Relaxed point defects in CdZn2Sn3O9 (P3c1)

Each is one defect in a periodic cell, named by the atoms that it adds and removes. Nearby atoms may have rearranged, and its site needn't be the most stable one. Unless it was free, the lattice is the bulk crystal's, which may come from another functional.

O in place of one Zn atom (Cd8O73Sn24Zn15, charge -2), loosely relaxed in r2SCAN:
120
Lattice="10.7169 0 0 5.3585 9.2811 0 0 0 14.0609" pbc="T T T"
Sn 13.376 4.654 0.046
Sn 5.365 9.276 0.043
Sn 10.709 9.271 0.028
O 4.612 1.631 1.042
O 9.944 1.638 1.019
O 7.011 3.194 1.017
O 9.818 4.489 0.99
O 12.641 6.28 1.033
O 15.035 7.823 1.036
O 12.509 9.12 1.013
O 12.363 3.191 1.053
O 4.441 4.516 1.057
O 7.273 6.183 1.131
O 7.08 9.173 1.125
O 9.785 7.858 1.157
Zn 8.025 1.562 1.648
Zn 2.68 1.561 1.708
Zn 5.354 6.204 1.694
Zn 10.726 6.18 1.696
Sn 5.364 3.112 2.299
Sn 10.709 3.099 2.305
Sn 8.042 7.735 2.252
Sn 13.408 7.752 2.317
O 8.647 0.14 3.306
O 6.512 1.762 3.313
O 3.642 2.773 3.331
O 8.987 2.817 3.332
O 11.306 4.754 3.324
O 9.186 6.417 3.349
O 3.226 0.098 3.365
O 1.139 1.814 3.375
O 5.927 4.729 3.383
O 3.834 6.432 3.35
O 6.344 7.412 3.361
O 11.728 7.402 3.368
Cd 10.701 9.265 3.709
Cd 0.032 0.016 3.83
Cd 2.7 4.651 3.845
Cd 8.028 4.678 3.833
Sn 8.046 1.579 4.716
Sn 5.374 6.21 4.749
Sn 10.742 6.163 4.74
Sn 2.706 1.565 4.774
O 4.568 1.416 5.643
O 10.028 7.83 5.62
O 7.11 0.041 5.685
O 1.628 0.088 5.713
O 9.817 1.387 5.686
O 1.934 3.211 5.717
O 4.321 4.77 5.708
O 12.521 6.018 5.747
O 7.256 3.184 5.753
O 9.712 4.702 5.775
O 7.176 6.062 5.758
O 4.63 7.836 5.751
Zn 8.085 7.768 6.088
Zn 10.736 3.046 6.332
Zn 5.318 3.152 6.332
Zn 13.453 7.684 6.308
Sn 5.504 0.034 6.922
Sn 10.722 0.034 7.061
Sn 2.69 4.627 7.067
Sn 8.039 4.654 7.072
O 9.043 8.823 7.584
O 11.308 1.734 7.927
O 3.862 3.25 7.923
O 14.15 6.305 8.028
O 11.758 7.819 8.035
O 6.118 1.57 8.098
O 9.03 3.225 8.116
O 6.285 4.495 8.101
O 11.655 4.52 8.114
O 14.273 9.137 8.057
O 8.751 6.227 8.168
O 6.315 7.859 8.151
Zn 8.043 1.577 8.734
Zn 5.337 6.166 8.729
Zn 10.688 6.208 8.721
O 3.296 0.294 8.815
Sn 5.28 3.056 9.341
Sn 10.76 3.071 9.335
Sn 13.385 7.744 9.343
Sn 7.955 7.752 9.391
O 7.436 0.091 10.405
O 9.552 1.769 10.377
O 7.044 2.755 10.367
O 10.162 4.723 10.396
O 4.723 4.762 10.351
O 6.867 6.38 10.438
O 12.245 6.416 10.379
O 4.371 7.415 10.4
O 9.722 7.398 10.4
O 1.631 2.743 10.514
O 4.34 1.914 10.693
Cd 5.305 0.02 10.789
Cd 8.045 4.611 10.768
Cd 10.663 0.02 10.902
Cd 13.346 4.609 10.872
O 7.427 9.033 10.948
Sn 2.667 1.562 11.797
Sn 8.012 1.557 11.786
Sn 5.296 6.153 11.796
Sn 10.709 6.182 11.786
Zn 7.959 7.824 12.588
O 8.781 3.211 12.747
O 8.879 6.08 12.739
O 9.067 0.085 12.776
O 0.871 1.4 12.836
O 6.282 1.384 12.83
O 3.392 3.203 12.839
O 6.347 4.681 12.766
O 11.715 4.729 12.807
O 3.502 6.034 12.768
O 11.464 7.818 12.767
O 3.732 0.126 12.858
O 6.025 7.708 12.894
Zn 5.317 3.048 13.239
Zn 10.69 3.099 13.305
Zn 13.379 7.756 13.308
Sn 8.011 4.678 14.055

O in place of one Zn atom (Cd8O73Sn24Zn15, charge +1, atomic moments summing to 0.9 μB), loosely relaxed in r2SCAN:
120
Lattice="10.7169 0 0 5.3585 9.2811 0 0 0 14.0609" pbc="T T T"
Sn 0.01 0.006 0.029
Sn 5.365 0.012 0.029
Sn 2.695 4.631 0.034
Sn 8.039 4.64 0.035
O 4.617 1.625 1.039
O 9.826 4.477 1.02
O 7.268 6.24 1.046
O 12.659 6.267 1.023
O 9.685 7.819 1.015
O 15.045 7.824 1.035
O 12.51 9.122 1.032
O 9.955 1.6 1.065
O 7.031 3.178 1.051
O 12.385 3.177 1.052
O 4.466 4.488 1.063
O 7.133 9.121 1.054
Zn 10.722 6.191 1.63
Zn 2.689 1.539 1.696
Zn 8.036 1.539 1.69
Zn 5.355 6.194 1.694
Sn 5.371 3.084 2.316
Sn 10.717 3.091 2.301
Sn 8.033 7.723 2.304
Sn 13.399 7.731 2.322
O 11.283 4.747 3.332
O 3.823 6.387 3.346
O 9.163 6.393 3.317
O 11.662 7.429 3.308
O 3.234 0.096 3.361
O 8.634 0.083 3.376
O 1.136 1.779 3.368
O 6.525 1.767 3.357
O 3.658 2.744 3.365
O 9.042 2.765 3.406
O 5.924 4.686 3.428
O 6.32 7.361 3.359
Cd 2.67 4.617 3.73
Cd 5.392 9.257 3.732
Cd 5.345 0.021 3.819
Cd 8.035 4.634 3.833
Sn 10.693 6.21 4.691
Sn 2.668 1.548 4.762
Sn 8.067 1.527 4.751
Sn 5.344 6.143 4.77
O 1.64 0.047 5.742
O 6.997 0.107 5.747
O 7.334 3.162 5.749
O 12.566 3.221 5.678
O 9.657 4.761 5.721
O 12.482 6.078 5.667
O 4.526 7.758 5.71
O 9.986 7.842 5.675
O 4.45 1.43 5.779
O 9.879 1.361 5.787
O 4.277 4.657 5.797
O 7.123 6.033 5.802
Zn 10.644 3.135 6.097
Zn 5.429 3.096 6.179
Zn 8.102 7.72 6.344
Zn 13.331 7.757 6.255
Sn 5.345 -0.001 7.048
Sn 13.257 4.717 6.958
Sn 5.352 9.141 6.955
Sn 8.037 4.616 7.075
O 8.932 8.888 7.919
O 1.202 1.852 7.975
O 9.181 3.127 8.004
O 6.158 4.36 8
O 11.806 7.816 8.003
O 6.094 1.607 8.076
O 3.267 2.934 8.073
O 11.575 4.571 8.079
O 8.739 6.197 8.125
O 14.134 6.185 8.07
O 6.336 7.813 8.095
O 14.362 9.12 8.055
O 2.501 1.81 8.407
Zn 8.097 1.53 8.732
Zn 5.35 6.124 8.74
Zn 10.676 6.274 8.757
Sn 13.407 7.72 9.341
Sn 5.432 3.014 9.426
Sn 10.734 3.211 9.416
Sn 8.016 7.777 9.369
O 7.493 0.126 10.342
O 9.636 1.758 10.317
O 4.784 4.707 10.329
O 7.189 2.777 10.357
O 10.108 4.813 10.414
O 6.862 6.398 10.354
O 12.238 6.437 10.386
O 4.384 7.37 10.381
O 9.757 7.429 10.377
O 2.08 0.052 10.475
O 4.293 1.79 10.468
O 12.342 2.878 10.541
Cd 8.032 4.686 10.941
Cd 13.411 4.688 10.919
Cd 5.352 9.247 10.9
Cd 10.743 9.276 10.911
Sn 2.672 1.559 11.727
Sn 8.082 1.544 11.788
Sn 5.363 6.181 11.797
Sn 10.72 6.219 11.819
O 3.726 0.106 12.785
O 9.09 0.058 12.761
O 0.896 1.389 12.803
O 6.287 1.397 12.778
O 3.441 3.182 12.786
O 8.831 3.184 12.768
O 6.389 4.687 12.764
O 11.747 4.753 12.813
O 3.574 6.028 12.779
O 8.911 6.055 12.789
O 6.121 7.8 12.798
O 11.5 7.844 12.781
Zn 5.346 3.066 13.292
Zn 10.757 3.104 13.284
Zn 8.047 7.779 13.285
Zn 13.409 7.733 13.364

O in place of one Zn atom (Cd8O73Sn24Zn15, charge -1, atomic moments summing to 0.9 μB), loosely relaxed in r2SCAN:
120
Lattice="10.7169 0 0 5.3585 9.2811 0 0 0 14.0609" pbc="T T T"
Sn 13.384 4.631 0.027
Sn 8.024 4.672 0.02
Sn 5.381 9.265 0.042
Sn 10.697 9.256 0.042
O 4.603 1.62 1.038
O 9.96 1.64 1.005
O 7.003 3.169 1.009
O 12.36 3.178 1.039
O 4.445 4.482 1.035
O 9.81 4.498 1.025
O 12.646 6.261 1.036
O 15.039 7.809 1.026
O 12.508 9.108 1.01
O 7.269 6.188 1.13
O 7.089 9.168 1.125
O 9.772 7.84 1.155
Zn 8.035 1.547 1.656
Zn 2.676 1.556 1.712
Zn 5.347 6.181 1.689
Zn 10.73 6.177 1.705
Sn 5.36 3.095 2.305
Sn 10.708 3.099 2.309
Sn 8.036 7.733 2.262
Sn 13.398 7.74 2.317
O 8.63 0.13 3.306
O 6.496 1.755 3.332
O 8.978 2.798 3.327
O 11.288 4.761 3.338
O 3.821 6.415 3.339
O 3.223 0.094 3.38
O 1.133 1.806 3.388
O 3.645 2.755 3.35
O 5.93 4.733 3.352
O 9.168 6.446 3.408
O 6.338 7.418 3.37
O 11.706 7.409 3.387
Cd 0.017 0.012 3.821
Cd 2.681 4.635 3.839
Cd 8.031 4.668 3.818
Cd 10.691 9.268 3.751
Sn 8.032 1.568 4.726
Sn 5.362 6.198 4.731
Sn 2.691 1.549 4.786
Sn 10.722 6.183 4.77
O 7.074 0.036 5.694
O 4.519 1.375 5.722
O 9.822 1.369 5.669
O 1.934 3.205 5.724
O 4.305 4.761 5.679
O 7.148 6.01 5.74
O 4.641 7.834 5.738
O 1.689 0.057 5.795
O 7.239 3.172 5.759
O 9.706 4.69 5.768
O 12.505 6.044 5.756
O 9.969 7.833 5.768
Zn 8.046 7.684 6.165
Zn 10.735 3.039 6.317
Zn 5.301 3.143 6.331
Zn 13.461 7.707 6.285
Sn 5.482 0.027 6.973
Sn 10.711 0.023 7.061
Sn 2.684 4.65 7.054
Sn 8.042 4.641 7.059
O 11.274 1.738 7.909
O 3.932 3.37 7.923
O 8.789 6.338 8.014
O 14.141 6.334 8.005
O 14.265 9.13 8.044
O 6.133 1.593 8.08
O 9.021 3.237 8.131
O 11.657 4.519 8.103
O 11.71 7.843 8.087
O 6.357 7.851 8.128
O 9.024 9.064 8.133
O 6.348 4.536 8.165
O 2.989 0.97 8.284
Zn 8.052 1.572 8.744
Zn 5.316 6.16 8.724
Zn 10.711 6.188 8.728
Sn 5.32 3.068 9.344
Sn 10.754 3.073 9.329
Sn 13.395 7.743 9.345
Sn 7.969 7.663 9.389
O 7.476 0.083 10.411
O 9.561 1.77 10.382
O 7.041 2.722 10.398
O 4.74 4.738 10.38
O 10.146 4.752 10.356
O 12.256 6.414 10.382
O 4.409 7.395 10.369
O 9.731 7.398 10.398
O 4.273 1.767 10.464
O 1.631 2.76 10.491
O 6.902 6.344 10.465
O 7.488 9.082 10.742
Cd 8.048 4.561 10.834
Cd 10.696 0.014 10.884
Cd 13.357 4.607 10.851
Cd 10.734 9.266 10.883
Sn 2.689 1.556 11.731
Sn 8.034 1.535 11.81
Sn 5.306 6.141 11.804
Sn 10.723 6.163 11.789
Zn 7.989 7.801 12.594
O 8.899 6.061 12.744
O 3.731 0.108 12.81
O 9.082 0.064 12.784
O 0.903 1.355 12.792
O 6.259 1.365 12.81
O 3.431 3.179 12.786
O 8.798 3.195 12.766
O 6.367 4.686 12.784
O 11.723 4.697 12.795
O 3.511 6.028 12.769
O 6.062 7.748 12.822
O 11.466 7.801 12.78
Zn 5.347 3.057 13.309
Zn 10.718 3.051 13.3
Zn 13.385 7.744 13.354

O in place of one Sn atom (Cd8O73Sn23Zn16, charge +2, atomic moments summing to 3.5 μB), loosely relaxed in r2SCAN:
120
Lattice="10.7169 0 0 5.3585 9.2811 0 0 0 14.0609" pbc="T T T"
Sn 8.04 4.631 0.022
Sn 13.369 4.639 0.007
Sn 5.367 9.278 0.04
Sn 10.707 9.268 0.048
O 4.577 1.632 0.997
O 9.963 1.628 1.003
O 7.001 3.154 0.99
O 12.346 3.166 0.991
O 4.463 4.441 0.967
O 9.834 4.453 0.991
O 7.286 6.272 1.002
O 12.628 6.275 0.99
O 9.694 7.791 1.034
O 15.008 7.808 0.977
O 7.159 9.101 1.006
O 12.514 9.133 1.005
Zn 2.667 1.536 1.709
Zn 8.035 1.549 1.715
Zn 5.348 6.175 1.671
Zn 10.718 6.172 1.707
Sn 5.355 3.074 2.312
Sn 10.712 3.086 2.321
Sn 8.047 7.723 2.332
Sn 13.381 7.734 2.316
O 3.265 0.108 3.336
O 1.154 1.753 3.312
O 6.503 1.756 3.34
O 8.982 2.759 3.322
O 5.928 4.748 3.301
O 11.295 4.752 3.316
O 3.827 6.389 3.299
O 6.301 7.401 3.311
O 11.668 7.398 3.337
O 8.616 0.102 3.359
O 3.63 2.76 3.357
O 9.178 6.381 3.369
Cd 2.674 4.634 3.828
Cd 8.022 4.624 3.849
Cd 5.36 9.279 3.829
Cd 10.72 9.272 3.864
Sn 5.356 6.184 4.723
Sn 2.647 1.535 4.766
Sn 8.057 1.565 4.77
Sn 10.731 6.151 4.768
O 7.24 3.199 5.694
O 4.331 4.692 5.708
O 7.157 6.015 5.706
O 12.56 6.046 5.678
O 4.578 7.817 5.707
O 9.98 7.797 5.744
O 7.003 9.279 5.665
O 7.016 0.092 5.763
O 4.45 1.387 5.754
O 9.85 1.454 5.783
O 1.851 3.162 5.78
O 9.747 4.647 5.807
Zn 5.352 3.077 6.249
Zn 8.059 7.709 6.257
Zn 13.389 7.743 6.256
Zn 10.716 3.09 6.81
Sn 8.011 4.641 7.04
Sn 2.709 4.666 7.016
Sn 5.371 9.251 7.005
Sn 10.71 9.275 7.049
O 11.54 1.594 7.907
O 11.627 4.542 7.95
O 9.025 3.158 7.981
O 8.769 6.294 8.01
O 14.161 6.288 8.033
O 6.378 7.804 8.038
O 8.932 9.12 8.048
O 6.092 1.61 8.08
O 3.674 3.199 8.087
O 6.237 4.477 8.062
O 11.74 7.829 8.081
O 14.334 9.154 8.09
Zn 2.655 1.54 8.625
Zn 8.052 1.583 8.632
Zn 10.715 6.164 8.636
Zn 5.355 6.188 8.723
Sn 5.351 3.09 9.339
Sn 8.017 7.738 9.317
Sn 13.411 7.745 9.333
O 10.847 2.916 9.997
O 2.074 0.155 10.332
O 7.155 2.735 10.339
O 10.031 5.12 10.272
O 7.581 0.195 10.368
O 4.125 1.781 10.358
O 10.013 1.954 10.384
O 12.166 2.749 10.361
O 4.761 4.707 10.399
O 6.881 6.415 10.371
O 12.273 6.442 10.389
O 4.397 7.376 10.372
O 9.735 7.445 10.388
Cd 5.404 0.033 10.788
Cd 8.035 4.635 10.863
Cd 13.362 4.635 10.859
Cd 5.364 9.199 10.928
Sn 5.353 6.155 11.792
Sn 10.747 6.269 11.849
Sn 2.716 1.434 11.862
Sn 7.927 1.557 11.896
O 9.089 0.108 12.728
O 3.38 3.17 12.701
O 8.826 3.175 12.709
O 6.409 4.683 12.749
O 11.736 4.693 12.702
O 11.538 7.898 12.747
O 0.896 1.374 12.762
O 6.128 1.415 12.751
O 3.554 6.013 12.76
O 8.936 6.023 12.787
O 6.099 7.81 12.77
O 9.092 9.245 12.76
Zn 5.297 3.139 13.382
Zn 10.727 3.083 13.39
Zn 8.002 7.677 13.391
Zn 13.447 7.733 13.371

O in place of one Sn atom (Cd8O73Sn23Zn16, charge -2), loosely relaxed in r2SCAN:
120
Lattice="10.7169 0 0 5.3585 9.2811 0 0 0 14.0609" pbc="T T T"
Sn 5.356 9.272 0.007
Sn 10.713 9.271 0.036
O 4.602 1.618 1.022
O 9.956 1.608 1.008
O 6.998 3.172 0.985
O 12.36 3.176 0.984
O 4.464 4.471 0.998
O 9.811 4.485 1.005
O 7.279 6.275 1.005
O 12.641 6.263 0.993
O 9.699 7.807 1.041
O 15.03 7.814 1.001
O 7.149 9.11 0.997
O 12.512 9.12 1.005
Zn 8.036 1.545 1.702
Zn 2.675 1.551 1.698
Zn 5.351 6.183 1.659
Zn 10.718 6.178 1.703
Sn 5.363 3.09 2.306
Sn 10.713 3.093 2.286
Sn 8.038 7.739 2.316
Sn 13.383 7.721 2.307
O 3.261 0.123 3.323
O 8.6 0.086 3.34
O 1.16 1.768 3.291
O 6.508 1.751 3.32
O 3.649 2.769 3.339
O 8.983 2.751 3.294
O 5.961 4.754 3.302
O 11.28 4.76 3.301
O 3.819 6.375 3.303
O 6.292 7.421 3.303
O 11.659 7.402 3.331
O 9.167 6.415 3.357
Cd 10.705 0.029 3.84
Cd 13.37 4.619 3.848
Cd 8.065 4.627 3.859
Cd 10.712 9.277 3.874
Sn 5.361 6.182 4.714
Sn 2.653 1.564 4.77
Sn 8.057 1.554 4.767
Sn 10.713 6.156 4.78
O 1.658 0.009 5.648
O 6.988 0.074 5.74
O 4.47 1.38 5.734
O 9.824 1.368 5.718
O 1.929 3.188 5.734
O 7.221 3.194 5.665
O 4.349 4.709 5.71
O 7.145 6.031 5.707
O 12.556 6.072 5.667
O 4.597 7.8 5.698
O 9.957 7.82 5.741
O 9.696 4.709 5.764
Zn 5.343 3.079 6.303
Zn 8.042 7.716 6.301
Zn 13.409 7.759 6.267
Sn 8.017 4.639 7.018
Sn 2.702 4.659 7.006
Sn 5.37 9.264 6.996
Zn 10.728 3.115 7.071
Sn 10.703 9.276 7.07
O 11.472 1.5 7.998
O 3.719 3.169 8.049
O 8.948 3.221 8.024
O 6.212 4.479 8.032
O 8.782 6.285 8.032
O 14.182 6.31 8.004
O 6.414 7.782 7.999
O 14.278 9.116 8.011
O 6.122 1.617 8.062
O 11.758 4.561 8.064
O 11.707 7.814 8.098
O 8.916 9.159 8.064
Zn 8.117 1.604 8.629
Zn 2.547 1.602 8.692
Zn 10.703 6.047 8.716
Zn 5.366 6.197 8.674
Sn 5.348 3.088 9.34
Sn 8.043 7.733 9.327
Sn 13.407 7.748 9.31
O 7.582 0.188 10.348
O 6.874 6.373 10.335
O 4.419 7.44 10.342
O 2.116 0.022 10.442
O 4.256 1.746 10.402
O 9.66 1.919 10.407
O 1.761 2.592 10.391
O 7.063 2.771 10.409
O 4.684 4.729 10.362
O 10.137 4.883 10.378
O 12.308 6.499 10.446
O 9.75 7.454 10.394
O 10.641 2.974 10.477
Cd 13.215 4.568 10.603
Cd 8.085 4.622 10.729
Cd 0.015 0.027 10.832
Cd 10.799 9.277 10.805
Sn 5.328 6.16 11.735
Sn 2.728 1.495 11.811
Sn 8.003 1.578 11.835
Sn 10.714 6.23 11.798
O 9.071 0.081 12.744
O 6.391 4.707 12.737
O 11.763 4.719 12.734
O 3.723 0.034 12.799
O 0.888 1.36 12.764
O 6.22 1.388 12.779
O 3.454 3.155 12.777
O 8.81 3.191 12.769
O 3.571 6.042 12.765
O 8.915 6.057 12.786
O 6.088 7.796 12.753
O 11.494 7.852 12.768
Zn 10.747 3.096 13.227
Zn 5.356 3.111 13.323
Zn 7.994 7.728 13.305
Zn 13.41 7.727 13.31
Sn 2.683 4.638 14.028
Sn 8.033 4.655 14.055

O in place of one Sn atom (Cd8O73Sn23Zn16, charge -4), loosely relaxed in r2SCAN:
120
Lattice="10.7169 0 0 5.3585 9.2811 0 0 0 14.0609" pbc="T T T"
Sn 5.368 0.015 0.063
O 7.008 3.18 0.97
O 4.472 4.477 0.966
O 7.283 6.27 0.997
O 12.648 6.276 0.973
O 15.041 7.819 1.01
O 7.149 9.128 0.973
O 9.96 1.53 1.11
O 4.604 1.62 1.05
O 12.464 3.237 1.122
O 9.729 4.549 1.128
O 9.715 7.828 1.056
O 12.48 9.136 1.08
Zn 5.354 6.188 1.608
Zn 8.045 1.547 1.707
Zn 2.681 1.557 1.7
Zn 10.719 6.195 1.707
Sn 10.717 3.099 2.223
Sn 5.38 3.111 2.288
Sn 13.398 7.714 2.309
Sn 8.023 7.752 2.283
O 3.256 0.124 3.325
O 1.177 1.792 3.29
O 6.519 1.773 3.324
O 9.002 2.735 3.296
O 5.995 4.767 3.289
O 11.259 4.771 3.295
O 3.814 6.347 3.294
O 11.667 7.405 3.332
O 6.285 7.451 3.302
O 8.585 0.055 3.368
O 3.709 2.769 3.355
O 9.149 6.478 3.363
Cd 5.362 0.01 3.836
Cd 10.703 0.068 3.798
Cd 8.109 4.633 3.813
Cd 13.347 4.587 3.795
Sn 5.363 6.185 4.694
Sn 2.668 1.574 4.753
Sn 8.072 1.552 4.762
Sn 10.702 6.172 4.759
O 1.68 0.043 5.695
O 6.987 0.075 5.725
O 9.821 1.275 5.669
O 4.484 1.389 5.731
O 2.027 3.216 5.668
O 7.248 3.179 5.685
O 4.364 4.729 5.707
O 9.594 4.801 5.676
O 7.114 6.041 5.718
O 12.533 6.078 5.671
O 4.591 7.773 5.71
O 9.961 7.847 5.737
Zn 5.353 3.104 6.27
Zn 8.042 7.702 6.266
Zn 13.402 7.76 6.27
Sn 8.058 4.621 6.991
Sn 13.385 4.643 6.953
Sn 16.069 9.279 6.961
Sn 5.357 0.019 7.052
O 6.125 1.63 8.041
O 3.705 3.181 8.028
O 6.224 4.475 8.001
O 8.797 6.305 7.99
O 14.168 6.284 8.008
O 6.405 7.792 8.006
O 11.754 7.827 8.039
O 14.287 9.12 8.038
O 11.786 4.648 8.122
O 8.941 9.15 8.088
O 11.479 1.321 8.236
O 8.856 3.268 8.198
Zn 10.729 3.055 8.596
Zn 5.365 6.183 8.637
Zn 10.724 6.2 8.636
Zn 2.675 1.57 8.729
Zn 8.081 1.576 8.808
Sn 5.338 3.101 9.315
Sn 8.047 7.695 9.327
Sn 13.417 7.727 9.327
O 4.679 4.755 10.332
O 9.997 5.071 10.344
O 6.879 6.327 10.306
O 4.449 7.499 10.336
O 7.433 0.067 10.362
Cd 10.815 0.197 10.386
O 4.285 1.734 10.372
O 1.85 2.468 10.361
O 6.948 2.713 10.446
O 10.869 3.894 10.418
O 9.781 7.448 10.363
O 9.45 1.764 10.498
Cd 13.207 4.504 10.484
O 12.311 6.47 10.456
O 7.538 9.126 10.606
Cd 5.371 0.001 10.842
Cd 7.977 4.526 10.789
Sn 5.314 6.212 11.711
Sn 2.752 1.472 11.807
Sn 7.993 1.479 11.82
Sn 10.753 6.302 11.838
Zn 10.69 3.004 12.17
O 8.773 3.202 12.721
O 6.399 4.753 12.721
O 3.563 6.016 12.749
O 3.754 0.037 12.826
O 0.91 1.392 12.757
O 6.221 1.404 12.815
O 3.466 3.138 12.781
O 11.684 4.737 12.767
O 8.941 6.091 12.784
O 6.072 7.775 12.793
O 11.524 7.885 12.81
O 8.996 0.051 12.856
Zn 7.971 7.747 13.244
Zn 5.376 3.154 13.296
Zn 13.435 7.68 13.363
Sn 10.705 0.031 14.012
Sn 13.36 4.608 13.994
Sn 8.074 4.652 14.035

O in place of one Sn atom (Cd8O73Sn23Zn16, charge +1, atomic moments summing to 0.9 μB), loosely relaxed in r2SCAN:
120
Lattice="10.7169 0 0 5.3585 9.2811 0 0 0 14.0609" pbc="T T T"
Sn 8.033 4.634 0.007
Sn 13.373 4.643 0.008
Sn 5.366 9.278 0.035
Sn 10.708 9.263 0.05
O 4.583 1.631 1
O 9.963 1.629 1
O 6.999 3.155 0.984
O 12.349 3.168 0.991
O 4.465 4.443 0.967
O 9.827 4.453 0.981
O 7.282 6.278 0.989
O 12.632 6.279 0.99
O 9.691 7.789 1.026
O 15.007 7.809 0.975
O 7.157 9.109 1.003
O 12.52 9.136 1.002
Zn 2.67 1.541 1.715
Zn 8.039 1.554 1.721
Zn 5.348 6.178 1.675
Zn 10.713 6.173 1.709
Sn 5.361 3.079 2.318
Sn 10.712 3.09 2.321
Sn 8.041 7.733 2.328
Sn 13.38 7.737 2.322
O 3.26 0.119 3.331
O 1.154 1.758 3.309
O 6.507 1.751 3.335
O 8.979 2.755 3.312
O 5.939 4.758 3.294
O 11.288 4.765 3.294
O 3.826 6.394 3.302
O 6.294 7.412 3.306
O 11.662 7.409 3.336
O 8.619 0.102 3.365
O 3.64 2.768 3.351
O 9.172 6.401 3.351
Cd 13.382 4.636 3.829
Cd 10.721 0.011 3.863
Cd 8.038 4.633 3.857
Cd 10.711 9.279 3.878
Sn 5.357 6.191 4.724
Sn 2.653 1.554 4.771
Sn 8.058 1.57 4.776
Sn 10.715 6.154 4.767
O 1.656 0.005 5.667
O 1.88 3.183 5.744
O 7.222 3.196 5.685
O 4.334 4.711 5.71
O 7.138 6.029 5.722
O 12.556 6.062 5.664
O 4.592 7.831 5.72
O 9.972 7.814 5.737
O 7.022 0.091 5.769
O 4.458 1.386 5.76
O 9.852 1.453 5.791
O 9.696 4.695 5.75
Zn 13.4 7.742 6.249
Zn 5.341 3.089 6.256
Zn 8.056 7.707 6.265
Zn 10.713 3.066 6.866
Sn 8.027 4.636 7.023
Sn 2.692 4.66 6.996
Sn 5.394 9.259 7.039
Sn 10.715 9.265 7.052
O 11.632 4.517 7.94
O 11.547 1.542 7.965
O 8.996 3.179 7.996
O 8.784 6.272 8.047
O 14.153 6.281 8.029
O 6.393 7.775 8.043
O 6.088 1.589 8.105
O 3.685 3.196 8.069
O 6.235 4.468 8.053
O 11.735 7.815 8.089
O 8.941 9.11 8.062
O 14.334 9.157 8.1
Zn 2.646 1.538 8.591
Zn 8.06 1.601 8.619
Zn 10.717 6.098 8.679
Zn 5.354 6.175 8.705
Sn 5.343 3.091 9.333
Sn 8.024 7.731 9.33
Sn 13.414 7.746 9.326
O 10.852 2.917 9.938
O 10.131 4.973 10.319
O 2.076 0.127 10.376
O 7.582 0.194 10.374
O 4.104 1.786 10.351
O 9.992 2.02 10.424
O 7.121 2.736 10.366
O 12.142 2.77 10.391
O 4.751 4.719 10.382
O 6.899 6.389 10.378
O 12.279 6.45 10.394
O 4.408 7.388 10.366
O 9.744 7.433 10.396
Cd 5.398 0.032 10.767
Cd 8.081 4.618 10.785
Cd 13.36 4.637 10.851
Cd 5.346 9.234 10.896
Sn 5.363 6.157 11.781
Sn 10.74 6.264 11.841
Sn 2.715 1.426 11.868
Sn 7.912 1.556 11.9
O 9.087 0.111 12.725
O 3.379 3.168 12.7
O 8.82 3.169 12.711
O 6.401 4.679 12.744
O 11.742 4.697 12.714
O 0.893 1.378 12.765
O 6.117 1.407 12.753
O 3.561 6.012 12.755
O 8.929 6.019 12.77
O 6.099 7.815 12.76
O 11.537 7.885 12.753
O 9.091 9.249 12.774
Zn 5.295 3.14 13.38
Zn 10.724 3.087 13.379
Zn 8.003 7.675 13.377
Zn 13.446 7.729 13.364
